Relaxed structures from a DFT study of these cases:
- a 2-atom Al cluster on bare monoclinic HfO2(-111)
- a single Al adatom on bare monoclinic HfO2(-111)
- a 3-atom Al cluster on bare monoclinic HfO2(-111)
- a 4-atom Al cluster on bare monoclinic HfO2(-111)
- a 5-atom Al cluster on bare monoclinic HfO2(-111)
- a 6-atom Al cluster on bare monoclinic HfO2(-111)

They can include metastable forms and reference structures, such as a clean host or a free molecule. Learned potentials proposed many of the starting structures, and made any amorphous part.

A slab (Al3Hf36O72, net moment 1 μB), relaxed in r2SCAN+rVV10 with the first 36 atoms held:
111
Lattice="11.8704 0 0 -4.9449 11.0328 0 0 0 27.3" pbc="T T F"
O 7.924 3.174 2
O 2.319 6.852 2
O -3.286 10.529 2
O 10.59 0.416 2.448
O 4.985 4.093 2.448
O -0.62 7.771 2.448
O 4.385 0.5 2.553
O -1.22 4.177 2.553
O 5.045 7.855 2.553
O 8.164 0.628 2.949
Hf 9.442 2.306 2.904
O 2.559 4.306 2.949
Hf 3.837 5.984 2.904
O -3.046 7.983 2.949
Hf -1.768 9.662 2.904
O 1.771 1.988 3.136
O 8.036 5.665 3.136
O 2.431 9.343 3.136
Hf 3.79 2.556 3.16
Hf -1.815 6.234 3.16
Hf 4.451 9.911 3.16
Hf 6.25 0.095 3.445
Hf 0.579 0.316 3.425
Hf 0.645 3.772 3.445
Hf 6.844 3.994 3.425
Hf 6.91 7.45 3.445
Hf 1.239 7.671 3.425
O 5.826 2.098 3.943
O 0.221 5.776 3.943
O 6.486 9.454 3.943
O -0.571 2.208 4.154
O 5.695 5.886 4.154
O 0.09 9.564 4.154
O 8.513 3.06 4.492
O 2.908 6.738 4.492
O -2.697 10.416 4.492
O 3.733 2.9 5.129
O -1.86 6.574 5.127
O 4.388 10.256 5.137
O 6.636 0.159 5.506
O 1.041 3.864 5.501
O 7.297 7.536 5.493
O 0.223 0.267 5.735
O 6.489 3.951 5.731
O 0.9 7.627 5.729
Hf -0.112 5.692 6.031
Hf 6.133 9.387 6.03
Hf 5.491 2.031 6.063
O 4.218 0.421 6.22
O -1.392 4.114 6.178
O 4.872 7.784 6.182
Hf -0.281 2.26 6.284
Hf 5.977 5.922 6.277
Hf 0.373 9.596 6.273
Hf 8.527 3.512 6.485
Hf 2.937 7.216 6.487
O -1.58 9.03 6.546
Hf -2.683 10.897 6.484
O 9.658 1.671 6.579
O 4.045 5.362 6.604
Hf -2.83 7.448 6.716
Hf 8.366 0.11 6.766
Hf 2.791 3.741 6.763
O 8.039 5.515 7.023
O 1.754 1.838 7.05
O 2.42 9.196 7.091
O 7.236 1.927 7.26
O 1.627 5.616 7.286
O -4.009 9.262 7.276
O 4.483 2.854 7.64
O -1.062 6.592 7.635
O 5.169 10.218 7.66
O -0.247 2.789 8.281
O 6.058 6.46 8.295
O 0.355 9.96 8.314
O 8.882 3.634 8.594
O 3.253 7.277 8.62
O -2.407 10.872 8.577
O -3.162 7.354 8.815
O 8.028 0.014 8.859
O 2.425 3.691 8.871
Hf 7.809 5.415 9.217
Hf 1.347 1.794 9.34
Hf 2.008 5.704 9.336
Hf 2.124 9.146 9.31
Hf -3.639 9.324 9.327
O 6.384 3.827 9.385
Hf 7.708 2.064 9.454
O 0.22 0.079 9.609
Hf -1.092 6.938 9.6
Hf 5.128 10.579 9.625
Hf 4.387 3.174 9.697
O 0.927 7.527 9.722
O 5.653 1.384 9.756
O 0.118 5.192 9.836
Hf -0.684 10.788 9.79
Hf -1.2 3.507 9.909
Hf 5.057 7.107 9.859
O 9.681 1.563 10.035
O 6.388 8.749 9.953
O 3.847 5.344 10.231
O -1.75 8.975 10.238
O 3.2 1.59 10.281
O -2.274 5.45 10.294
O 3.928 9.015 10.33
O 0.338 2.628 10.781
O 6.544 5.961 10.834
O 1.043 10.141 10.849
Al 6.481 4.196 11.401
Al 6.323 0.795 11.519
Al 6.659 2.559 13.324

A slab (Al3Hf36O72, net moment 1 μB), relaxed in r2SCAN+rVV10 with the first 36 atoms held:
111
Lattice="11.8704 0 0 -4.9449 11.0328 0 0 0 27.3" pbc="T T F"
O 7.924 3.174 2
O 2.319 6.852 2
O -3.286 10.529 2
O 10.59 0.416 2.448
O 4.985 4.093 2.448
O -0.62 7.771 2.448
O 4.385 0.5 2.553
O -1.22 4.177 2.553
O 5.045 7.855 2.553
O 8.164 0.628 2.949
Hf 9.442 2.306 2.904
O 2.559 4.306 2.949
Hf 3.837 5.984 2.904
O -3.046 7.983 2.949
Hf -1.768 9.662 2.904
O 1.771 1.988 3.136
O 8.036 5.665 3.136
O 2.431 9.343 3.136
Hf 3.79 2.556 3.16
Hf -1.815 6.234 3.16
Hf 4.451 9.911 3.16
Hf 6.25 0.095 3.445
Hf 0.579 0.316 3.425
Hf 0.645 3.772 3.445
Hf 6.844 3.994 3.425
Hf 6.91 7.45 3.445
Hf 1.239 7.671 3.425
O 5.826 2.098 3.943
O 0.221 5.776 3.943
O 6.486 9.454 3.943
O -0.571 2.208 4.154
O 5.695 5.886 4.154
O 0.09 9.564 4.154
O 8.513 3.06 4.492
O 2.908 6.738 4.492
O -2.697 10.416 4.492
O 3.737 2.893 5.126
O -1.869 6.574 5.132
O 4.395 10.263 5.129
O 6.635 0.17 5.496
O 1.034 3.861 5.496
O 7.299 7.534 5.506
O 0.228 0.266 5.743
O 6.493 3.947 5.735
O 0.884 7.617 5.726
Hf 5.506 2.019 6.035
Hf -0.127 5.7 6.033
Hf 6.125 9.396 6.058
O 4.218 0.426 6.209
O -1.396 4.113 6.192
O 4.877 7.773 6.18
Hf 0.359 9.6 6.248
Hf -0.275 2.252 6.284
Hf 5.986 5.917 6.279
Hf 8.532 3.526 6.514
Hf 2.948 7.195 6.464
Hf -2.676 10.89 6.501
O 9.667 1.684 6.596
O 4.039 5.347 6.576
O -1.575 9.023 6.557
Hf 2.769 3.745 6.736
Hf -2.845 7.436 6.742
Hf 8.402 0.111 6.763
O 1.774 1.83 7.05
O 2.41 9.19 7.008
O 8.033 5.514 7.056
O 7.232 1.922 7.254
O 1.623 5.604 7.276
O -3.992 9.284 7.298
O 4.5 2.875 7.626
O -1.09 6.568 7.646
O 5.134 10.196 7.655
O -0.203 2.816 8.266
O 6.008 6.383 8.299
O 0.375 10.02 8.302
O 3.244 7.285 8.595
O -2.338 10.891 8.628
O 8.813 3.582 8.658
O 8.032 0.001 8.844
O 2.445 3.693 8.836
O -3.179 7.376 8.84
Hf 2.107 9.067 9.126
Hf 7.699 5.43 9.332
Hf 2.017 5.696 9.319
Hf -3.617 9.361 9.348
Hf 1.391 1.807 9.356
Hf 7.594 2.014 9.431
O 0.241 0.107 9.603
Hf 4.454 3.207 9.591
O 6.438 3.788 9.558
Hf -1.135 6.943 9.61
O 0.889 7.51 9.596
O 5.651 1.435 9.736
Hf 5.144 10.585 9.739
O 6.307 8.81 9.844
Hf -1.161 3.562 9.872
O 0.13 5.215 9.869
Hf 5.11 7.091 9.916
Hf -0.552 10.829 9.858
O 9.744 1.609 10.002
O 3.868 5.298 10.217
O 3.266 1.651 10.316
O -2.305 5.416 10.296
O -1.707 8.976 10.254
O 3.711 9.009 10.472
O 0.362 2.66 10.767
O 6.618 6.236 10.783
O 1.188 9.995 10.817
Al 9.062 1.495 11.85
Al 2.725 10.152 11.767
Al 4.905 10.421 13.011

A slab (Al3Hf36O72, net moment 1 μB), relaxed in PBEsol with the first 36 atoms held:
111
Lattice="11.8704 0 0 -4.9449 11.0328 0 0 0 27.3" pbc="T T F"
O 7.924 3.174 2
O 2.319 6.852 2
O -3.286 10.529 2
O 10.59 0.416 2.448
O 4.985 4.093 2.448
O -0.62 7.771 2.448
O 4.385 0.5 2.553
O -1.22 4.177 2.553
O 5.045 7.855 2.553
O 8.164 0.628 2.949
Hf 9.442 2.306 2.904
O 2.559 4.306 2.949
Hf 3.837 5.984 2.904
O -3.046 7.983 2.949
Hf -1.768 9.662 2.904
O 1.771 1.988 3.136
O 8.036 5.665 3.136
O 2.431 9.343 3.136
Hf 3.79 2.556 3.16
Hf -1.815 6.234 3.16
Hf 4.451 9.911 3.16
Hf 6.25 0.095 3.445
Hf 0.579 0.316 3.425
Hf 0.645 3.772 3.445
Hf 6.844 3.994 3.425
Hf 6.91 7.45 3.445
Hf 1.239 7.671 3.425
O 5.826 2.098 3.943
O 0.221 5.776 3.943
O 6.486 9.454 3.943
O -0.571 2.208 4.154
O 5.695 5.886 4.154
O 0.09 9.564 4.154
O 8.513 3.06 4.492
O 2.908 6.738 4.492
O -2.697 10.416 4.492
O 3.729 2.893 5.114
O -1.862 6.571 5.126
O 4.388 10.253 5.141
O 6.641 0.174 5.504
O 1.021 3.853 5.496
O 7.299 7.544 5.498
O 0.218 0.255 5.718
O 6.495 3.942 5.742
O 0.896 7.626 5.73
Hf 5.486 2.022 6.037
Hf -0.107 5.689 6.029
Hf 6.125 9.383 6.028
O 4.216 0.409 6.181
O -1.393 4.098 6.222
O 4.867 7.786 6.188
Hf -0.305 2.245 6.255
Hf 5.984 5.937 6.295
Hf 0.387 9.599 6.274
Hf 8.516 3.492 6.494
Hf 2.925 7.208 6.509
Hf -2.665 10.875 6.469
O 9.634 1.663 6.554
O 4.056 5.364 6.578
O -1.563 9.028 6.579
Hf 2.782 3.789 6.729
Hf -2.83 7.442 6.724
Hf 8.353 0.099 6.787
O 1.721 1.819 7.004
O 8.066 5.494 7.024
O 2.424 9.2 7.071
O 7.213 1.921 7.309
O 1.633 5.612 7.268
O -3.982 9.286 7.281
O 4.436 2.815 7.583
O -1.086 6.567 7.614
O 5.171 10.245 7.66
O -0.31 2.657 8.315
O 6.111 6.509 8.266
O 0.405 10.054 8.301
O 8.843 3.551 8.649
O -2.366 10.97 8.616
O 3.249 7.293 8.653
O 2.362 3.627 8.78
O -3.152 7.355 8.819
O 8.025 0.042 8.889
Hf 1.409 1.7 9.144
Hf 7.774 5.422 9.203
Hf 2.119 9.113 9.334
Hf -3.589 9.352 9.324
O 6.382 3.824 9.359
Hf 2.025 5.675 9.406
Hf 7.602 2.049 9.492
O 0.227 0.106 9.626
Hf 4.391 3.17 9.587
Hf -1.102 6.9 9.572
O 0.885 7.459 9.571
Hf 5.137 10.602 9.624
O 4.115 5.225 9.707
O 0.089 5.119 9.792
O 5.622 1.465 9.871
Hf -1.206 3.474 9.897
Hf 5.065 7.194 9.874
O 6.426 8.802 9.939
Hf -0.482 10.75 9.909
O 9.585 1.581 10.216
O -1.728 8.96 10.207
O -2.283 5.368 10.256
O 3.978 9.068 10.301
O 3.039 1.704 10.505
O 0.525 2.664 10.811
O 6.625 6.048 10.784
O 1.013 9.899 10.789
Al 6.464 4.291 11.508
Al 2.115 2.932 11.722
Al 3.781 5.109 11.707

A slab (Al3Hf36O72, net moment 1 μB), relaxed in rev-vdW-DF2 with the first 36 atoms held:
111
Lattice="11.8704 0 0 -4.9449 11.0328 0 0 0 27.3" pbc="T T F"
O 7.924 3.174 2
O 2.319 6.852 2
O -3.286 10.529 2
O 10.59 0.416 2.448
O 4.985 4.093 2.448
O -0.62 7.771 2.448
O 4.385 0.5 2.553
O -1.22 4.177 2.553
O 5.045 7.855 2.553
O 8.164 0.628 2.949
Hf 9.442 2.306 2.904
O 2.559 4.306 2.949
Hf 3.837 5.984 2.904
O -3.046 7.983 2.949
Hf -1.768 9.662 2.904
O 1.771 1.988 3.136
O 8.036 5.665 3.136
O 2.431 9.343 3.136
Hf 3.79 2.556 3.16
Hf -1.815 6.234 3.16
Hf 4.451 9.911 3.16
Hf 6.25 0.095 3.445
Hf 0.579 0.316 3.425
Hf 0.645 3.772 3.445
Hf 6.844 3.994 3.425
Hf 6.91 7.45 3.445
Hf 1.239 7.671 3.425
O 5.826 2.098 3.943
O 0.221 5.776 3.943
O 6.486 9.454 3.943
O -0.571 2.208 4.154
O 5.695 5.886 4.154
O 0.09 9.564 4.154
O 8.513 3.06 4.492
O 2.908 6.738 4.492
O -2.697 10.416 4.492
O 3.727 2.9 5.128
O -1.866 6.574 5.141
O 4.385 10.256 5.156
O 6.647 0.176 5.518
O 1.027 3.855 5.509
O 7.304 7.545 5.512
O 0.216 0.254 5.739
O 6.491 3.941 5.762
O 0.892 7.626 5.751
Hf 5.488 2.025 6.057
Hf -0.107 5.694 6.051
Hf 6.126 9.386 6.051
O 4.213 0.409 6.192
O -1.395 4.098 6.241
O 4.864 7.785 6.205
Hf -0.303 2.246 6.277
Hf 5.985 5.938 6.321
Hf 0.387 9.602 6.301
Hf 8.515 3.489 6.516
Hf 2.923 7.206 6.532
Hf -2.668 10.87 6.488
O 9.636 1.659 6.576
O 4.057 5.358 6.611
O -1.564 9.023 6.601
Hf 8.352 0.091 6.815
Hf 2.779 3.78 6.759
Hf -2.832 7.434 6.754
O 1.726 1.819 7.032
O 8.063 5.491 7.059
O 2.421 9.199 7.101
O 7.209 1.916 7.342
O 1.627 5.609 7.306
O -3.99 9.28 7.32
O 4.435 2.797 7.626
O -1.085 6.557 7.658
O 5.176 10.234 7.705
O 6.104 6.512 8.309
O 0.396 10.058 8.347
O -0.311 2.648 8.355
O -2.36 10.965 8.645
O 8.858 3.549 8.688
O 3.252 7.296 8.691
O 2.368 3.626 8.832
O 8.027 0.042 8.932
O -3.152 7.35 8.865
Hf 1.419 1.698 9.189
Hf 7.765 5.416 9.258
O 6.387 3.821 9.381
Hf 2.113 9.12 9.39
Hf -3.591 9.347 9.378
Hf 7.599 2.049 9.543
Hf 2.026 5.676 9.459
Hf 4.402 3.174 9.639
Hf -1.109 6.894 9.632
O 0.88 7.462 9.628
O 0.229 0.107 9.679
Hf 5.135 10.602 9.685
O 0.087 5.112 9.838
O 4.11 5.225 9.789
O 5.631 1.465 9.935
Hf 5.062 7.193 9.936
Hf -1.201 3.465 9.957
O 6.428 8.796 10.01
Hf -0.495 10.757 9.974
O 9.582 1.577 10.295
O -2.294 5.361 10.339
O -1.737 8.96 10.284
O 3.969 9.068 10.378
O 3.051 1.677 10.564
O 0.534 2.651 10.875
O 6.625 6.044 10.855
O 1.013 9.906 10.858
Al 6.464 4.315 11.654
Al 2.114 2.873 11.833
Al 3.749 5.107 11.812

A slab (Al3Hf36O72, net moment 1 μB), relaxed in PBEsol with the first 36 atoms held:
111
Lattice="11.8704 0 0 -4.9449 11.0328 0 0 0 27.3" pbc="T T F"
O 7.924 3.174 2
O 2.319 6.852 2
O -3.286 10.529 2
O 10.59 0.416 2.448
O 4.985 4.093 2.448
O -0.62 7.771 2.448
O 4.385 0.5 2.553
O -1.22 4.177 2.553
O 5.045 7.855 2.553
O 8.164 0.628 2.949
Hf 9.442 2.306 2.904
O 2.559 4.306 2.949
Hf 3.837 5.984 2.904
O -3.046 7.983 2.949
Hf -1.768 9.662 2.904
O 1.771 1.988 3.136
O 8.036 5.665 3.136
O 2.431 9.343 3.136
Hf 3.79 2.556 3.16
Hf -1.815 6.234 3.16
Hf 4.451 9.911 3.16
Hf 6.25 0.095 3.445
Hf 0.579 0.316 3.425
Hf 0.645 3.772 3.445
Hf 6.844 3.994 3.425
Hf 6.91 7.45 3.445
Hf 1.239 7.671 3.425
O 5.826 2.098 3.943
O 0.221 5.776 3.943
O 6.486 9.454 3.943
O -0.571 2.208 4.154
O 5.695 5.886 4.154
O 0.09 9.564 4.154
O 8.513 3.06 4.492
O 2.908 6.738 4.492
O -2.697 10.416 4.492
O 3.731 2.896 5.128
O -1.863 6.571 5.128
O 4.386 10.251 5.137
O 6.633 0.158 5.505
O 1.037 3.864 5.499
O 7.293 7.536 5.492
O 0.225 0.265 5.731
O 6.489 3.949 5.725
O 0.901 7.625 5.726
Hf -0.116 5.687 6.025
Hf 6.129 9.382 6.024
Hf 5.487 2.025 6.055
O 4.213 0.419 6.217
O -1.395 4.11 6.179
O 4.87 7.781 6.186
Hf -0.28 2.26 6.281
Hf 5.978 5.922 6.274
Hf 0.374 9.598 6.272
Hf 8.52 3.509 6.484
Hf 2.931 7.213 6.487
O -1.58 9.029 6.548
Hf -2.688 10.894 6.485
O 9.656 1.671 6.576
O 4.043 5.363 6.599
Hf -2.831 7.449 6.72
Hf 8.366 0.11 6.767
Hf 2.79 3.743 6.762
O 8.034 5.514 7.024
O 1.748 1.838 7.052
O 2.415 9.194 7.093
O 7.235 1.922 7.253
O 1.626 5.612 7.284
O -4.009 9.259 7.274
O 4.481 2.856 7.632
O -1.066 6.588 7.63
O 5.167 10.222 7.653
O -0.253 2.784 8.283
O 6.055 6.455 8.294
O 0.353 9.964 8.313
O 8.884 3.628 8.591
O 3.249 7.273 8.622
O -2.413 10.875 8.581
O -3.165 7.347 8.815
O 8.028 0.014 8.858
O 2.422 3.689 8.866
Hf 7.806 5.406 9.217
Hf 1.344 1.787 9.336
Hf 2.009 5.702 9.332
Hf 2.121 9.141 9.306
Hf -3.638 9.321 9.324
Hf 7.713 2.062 9.441
O 6.385 3.812 9.373
O 0.217 0.072 9.615
Hf -1.095 6.931 9.593
Hf 5.125 10.572 9.618
O 5.656 1.385 9.741
Hf 4.383 3.171 9.681
O 0.923 7.522 9.716
O 0.117 5.19 9.845
Hf -0.684 10.783 9.796
Hf -1.201 3.502 9.908
Hf 5.057 7.102 9.854
O 6.385 8.747 9.949
O 9.672 1.556 10.041
O 3.848 5.335 10.229
O -1.753 8.968 10.234
O 3.202 1.592 10.275
O -2.273 5.441 10.291
O 3.93 9.011 10.322
O 0.335 2.619 10.779
O 6.535 5.955 10.83
O 1.046 10.131 10.844
Al 6.471 4.176 11.391
Al 6.308 0.804 11.512
Al 6.739 2.544 13.329

A slab (Al3Hf36O72, net moment 1 μB), relaxed in rev-vdW-DF2 with the first 36 atoms held:
111
Lattice="11.8704 0 0 -4.9449 11.0328 0 0 0 27.3" pbc="T T F"
O 7.924 3.174 2
O 2.319 6.852 2
O -3.286 10.529 2
O 10.59 0.416 2.448
O 4.985 4.093 2.448
O -0.62 7.771 2.448
O 4.385 0.5 2.553
O -1.22 4.177 2.553
O 5.045 7.855 2.553
O 8.164 0.628 2.949
Hf 9.442 2.306 2.904
O 2.559 4.306 2.949
Hf 3.837 5.984 2.904
O -3.046 7.983 2.949
Hf -1.768 9.662 2.904
O 1.771 1.988 3.136
O 8.036 5.665 3.136
O 2.431 9.343 3.136
Hf 3.79 2.556 3.16
Hf -1.815 6.234 3.16
Hf 4.451 9.911 3.16
Hf 6.25 0.095 3.445
Hf 0.579 0.316 3.425
Hf 0.645 3.772 3.445
Hf 6.844 3.994 3.425
Hf 6.91 7.45 3.445
Hf 1.239 7.671 3.425
O 5.826 2.098 3.943
O 0.221 5.776 3.943
O 6.486 9.454 3.943
O -0.571 2.208 4.154
O 5.695 5.886 4.154
O 0.09 9.564 4.154
O 8.513 3.06 4.492
O 2.908 6.738 4.492
O -2.697 10.416 4.492
O 3.728 2.9 5.143
O -1.867 6.571 5.143
O 4.383 10.254 5.152
O 6.638 0.16 5.519
O 1.043 3.866 5.514
O 7.299 7.538 5.506
O 6.486 3.947 5.747
O 0.896 7.623 5.746
O 0.221 0.263 5.753
Hf -0.115 5.69 6.047
Hf 6.13 9.386 6.045
Hf 5.487 2.028 6.078
O 4.211 0.417 6.234
O -1.397 4.109 6.201
O 4.868 7.781 6.202
Hf -0.28 2.261 6.308
Hf 5.978 5.923 6.298
Hf 0.373 9.598 6.296
Hf 8.518 3.503 6.506
Hf 2.929 7.207 6.507
Hf -2.69 10.888 6.506
O 9.655 1.665 6.601
O 4.043 5.358 6.622
O -1.581 9.024 6.568
Hf -2.833 7.439 6.749
Hf 8.363 0.1 6.797
Hf 2.789 3.733 6.792
O 1.748 1.834 7.082
O 8.032 5.511 7.056
O 2.414 9.19 7.12
O 7.227 1.916 7.294
O 1.619 5.607 7.322
O -4.016 9.253 7.315
O 4.482 2.842 7.675
O -1.062 6.581 7.675
O 5.168 10.206 7.698
O -0.26 2.775 8.329
O 6.044 6.447 8.337
O 0.35 9.963 8.353
O 8.884 3.626 8.631
O -2.403 10.872 8.617
O 3.25 7.271 8.657
O 8.024 0.006 8.906
O 2.422 3.684 8.913
O -3.167 7.342 8.861
Hf 7.797 5.402 9.269
Hf 1.342 1.788 9.394
O 6.379 3.81 9.432
Hf 2.002 5.697 9.384
Hf 2.118 9.136 9.358
Hf -3.639 9.318 9.377
Hf 7.706 2.056 9.499
O 0.215 0.07 9.664
Hf 4.381 3.167 9.744
Hf -1.103 6.926 9.653
Hf 5.122 10.563 9.676
O 5.654 1.385 9.832
O 0.918 7.519 9.779
O 0.109 5.18 9.893
Hf 5.05 7.096 9.917
Hf -0.684 10.78 9.856
Hf -1.213 3.494 9.973
O 6.385 8.738 10.012
O 9.671 1.546 10.113
O 3.833 5.336 10.307
O -1.76 8.969 10.31
O 3.194 1.585 10.358
O -2.289 5.439 10.374
O 3.919 9.001 10.4
O 0.338 2.618 10.851
O 6.537 5.95 10.901
O 1.05 10.12 10.913
Al 6.472 4.17 11.481
Al 6.337 0.781 11.609
Al 6.763 2.535 13.445

A slab (Al4Hf36O72), relaxed in r2SCAN+rVV10 with the first 36 atoms held:
112
Lattice="11.8704 0 0 -4.9449 11.0328 0 0 0 27.3" pbc="T T F"
O 7.924 3.174 2
O 2.319 6.852 2
O -3.286 10.529 2
O 10.59 0.416 2.448
O 4.985 4.093 2.448
O -0.62 7.771 2.448
O 4.385 0.5 2.553
O -1.22 4.177 2.553
O 5.045 7.855 2.553
O 8.164 0.628 2.949
Hf 9.442 2.306 2.904
O 2.559 4.306 2.949
Hf 3.837 5.984 2.904
O -3.046 7.983 2.949
Hf -1.768 9.662 2.904
O 1.771 1.988 3.136
O 8.036 5.665 3.136
O 2.431 9.343 3.136
Hf 3.79 2.556 3.16
Hf -1.815 6.234 3.16
Hf 4.451 9.911 3.16
Hf 6.25 0.095 3.445
Hf 0.579 0.316 3.425
Hf 0.645 3.772 3.445
Hf 6.844 3.994 3.425
Hf 6.91 7.45 3.445
Hf 1.239 7.671 3.425
O 5.826 2.098 3.943
O 0.221 5.776 3.943
O 6.486 9.454 3.943
O -0.571 2.208 4.154
O 5.695 5.886 4.154
O 0.09 9.564 4.154
O 8.513 3.06 4.492
O 2.908 6.738 4.492
O -2.697 10.416 4.492
O 3.741 2.891 5.131
O -1.874 6.573 5.136
O 4.387 10.246 5.118
O 6.633 0.176 5.498
O 1.028 3.863 5.499
O 7.297 7.509 5.504
O 0.228 0.271 5.74
O 6.506 3.95 5.739
O 0.888 7.617 5.723
Hf 5.503 2.022 6.043
Hf -0.136 5.704 6.034
Hf 6.154 9.381 6.037
O 4.22 0.432 6.226
O -1.398 4.113 6.215
O 4.89 7.765 6.226
Hf -0.278 2.257 6.296
Hf 5.982 5.912 6.293
Hf 0.362 9.601 6.252
Hf 8.532 3.519 6.525
O 4.023 5.351 6.549
Hf 2.941 7.194 6.459
Hf -2.688 10.879 6.504
O 9.653 1.687 6.585
O -1.568 9.029 6.562
Hf 8.385 0.111 6.738
Hf 2.767 3.748 6.734
Hf -2.843 7.451 6.755
O 1.773 1.835 7.046
O 2.414 9.181 7.027
O 8.032 5.514 7.104
O 7.228 1.929 7.289
O 1.611 5.601 7.277
O -3.986 9.274 7.268
O 4.527 2.922 7.632
O 5.135 10.207 7.585
O -1.08 6.584 7.65
O -0.219 2.784 8.287
O 5.965 6.246 8.347
O 0.406 10.032 8.284
O 3.212 7.258 8.589
O -2.34 10.924 8.632
O 8.793 3.585 8.694
O 2.452 3.692 8.834
O -3.168 7.374 8.85
O 3.096 11.018 8.816
Hf 2.093 9.092 9.167
Hf 1.392 1.799 9.336
Hf 7.716 5.42 9.337
Hf 1.98 5.677 9.321
Hf -3.544 9.349 9.431
Hf 7.61 1.985 9.48
O 0.245 0.087 9.553
Hf 4.472 3.213 9.601
Hf -1.13 6.947 9.62
O 0.906 7.507 9.631
Hf 5.17 10.578 9.585
O 5.648 1.454 9.662
O 6.292 8.744 9.711
O 6.474 3.805 9.772
Hf -0.572 10.859 9.81
O 9.748 1.569 9.947
Hf -1.167 3.539 9.941
O 0.112 5.202 9.88
Hf 4.957 7.071 9.871
O -1.564 8.977 10.155
O 3.282 1.679 10.318
O 3.839 5.307 10.254
O -2.321 5.419 10.32
O 3.831 8.959 10.346
O 0.39 2.644 10.776
O 1.13 10.074 10.802
O 6.681 6.448 10.855
Al 6.939 8.158 11.605
Al 9.427 1.377 11.864
Al 2.371 10.829 11.857
Al 4.467 9.379 12.213

A slab (Al4Hf36O72), relaxed in r2SCAN+rVV10 with the first 36 atoms held:
112
Lattice="11.8704 0 0 -4.9449 11.0328 0 0 0 27.3" pbc="T T F"
O 7.924 3.174 2
O 2.319 6.852 2
O -3.286 10.529 2
O 10.59 0.416 2.448
O 4.985 4.093 2.448
O -0.62 7.771 2.448
O 4.385 0.5 2.553
O -1.22 4.177 2.553
O 5.045 7.855 2.553
O 8.164 0.628 2.949
Hf 9.442 2.306 2.904
O 2.559 4.306 2.949
Hf 3.837 5.984 2.904
O -3.046 7.983 2.949
Hf -1.768 9.662 2.904
O 1.771 1.988 3.136
O 8.036 5.665 3.136
O 2.431 9.343 3.136
Hf 3.79 2.556 3.16
Hf -1.815 6.234 3.16
Hf 4.451 9.911 3.16
Hf 6.25 0.095 3.445
Hf 0.579 0.316 3.425
Hf 0.645 3.772 3.445
Hf 6.844 3.994 3.425
Hf 6.91 7.45 3.445
Hf 1.239 7.671 3.425
O 5.826 2.098 3.943
O 0.221 5.776 3.943
O 6.486 9.454 3.943
O -0.571 2.208 4.154
O 5.695 5.886 4.154
O 0.09 9.564 4.154
O 8.513 3.06 4.492
O 2.908 6.738 4.492
O -2.697 10.416 4.492
O 3.743 2.891 5.126
O -1.88 6.574 5.135
O 4.394 10.252 5.136
O 6.649 0.187 5.505
O 1.03 3.857 5.489
O 7.296 7.511 5.508
O 0.223 0.275 5.736
O 6.503 3.945 5.729
O 0.883 7.624 5.739
Hf 5.494 2.011 6.033
Hf -0.131 5.708 6.022
Hf 6.152 9.386 6.069
O 4.21 0.437 6.182
O -1.394 4.103 6.188
O 4.882 7.777 6.226
Hf -0.295 2.245 6.271
Hf 5.981 5.918 6.274
Hf 0.376 9.62 6.3
Hf 8.538 3.534 6.487
O 4.028 5.351 6.532
Hf 2.922 7.222 6.484
Hf -2.683 10.863 6.484
O 9.646 1.68 6.598
O -1.558 9.027 6.569
Hf 2.78 3.777 6.705
Hf 8.398 0.056 6.772
Hf -2.846 7.463 6.77
O 1.768 1.844 7.022
O 8.02 5.509 7.088
O 2.416 9.192 7.059
O 7.228 1.933 7.296
O 1.598 5.585 7.269
O -3.97 9.287 7.257
O 4.544 2.918 7.633
O -1.102 6.527 7.644
O 5.159 10.218 7.659
O -0.219 2.761 8.298
O 5.955 6.27 8.325
O 0.409 10.155 8.289
O 8.849 3.59 8.623
O 3.216 7.172 8.568
O -2.373 11.014 8.604
O 2.441 3.679 8.802
O 8.029 0.012 8.886
O -3.21 7.34 8.857
Hf 1.54 1.766 9.192
Hf 7.594 2.016 9.342
Hf 7.726 5.46 9.313
Hf 1.979 5.646 9.323
Hf 1.97 9.155 9.342
O 0.132 0.174 9.525
Hf -3.486 9.405 9.467
Hf 4.512 3.256 9.601
Hf -1.125 6.871 9.6
O 0.897 7.414 9.628
O 6.527 3.841 9.735
Hf 5.027 10.529 9.725
Hf 4.924 7.109 9.799
O 6.345 8.731 9.78
O -1.463 8.867 9.801
O 5.702 1.511 9.855
Hf -1.225 3.44 9.854
O 0.126 5.051 9.911
Hf -0.588 10.847 9.97
O 9.461 1.658 10.22
O 3.864 5.295 10.247
O 3.849 8.934 10.236
O 3.294 1.795 10.292
O -2.339 5.311 10.332
O 0.979 9.979 10.798
O 0.296 2.34 10.861
O 6.663 6.454 10.877
Al 0.143 0.634 11.447
Al 7.006 8.116 11.544
Al -3.107 9.902 12.284
Al 5.953 9.972 12.905
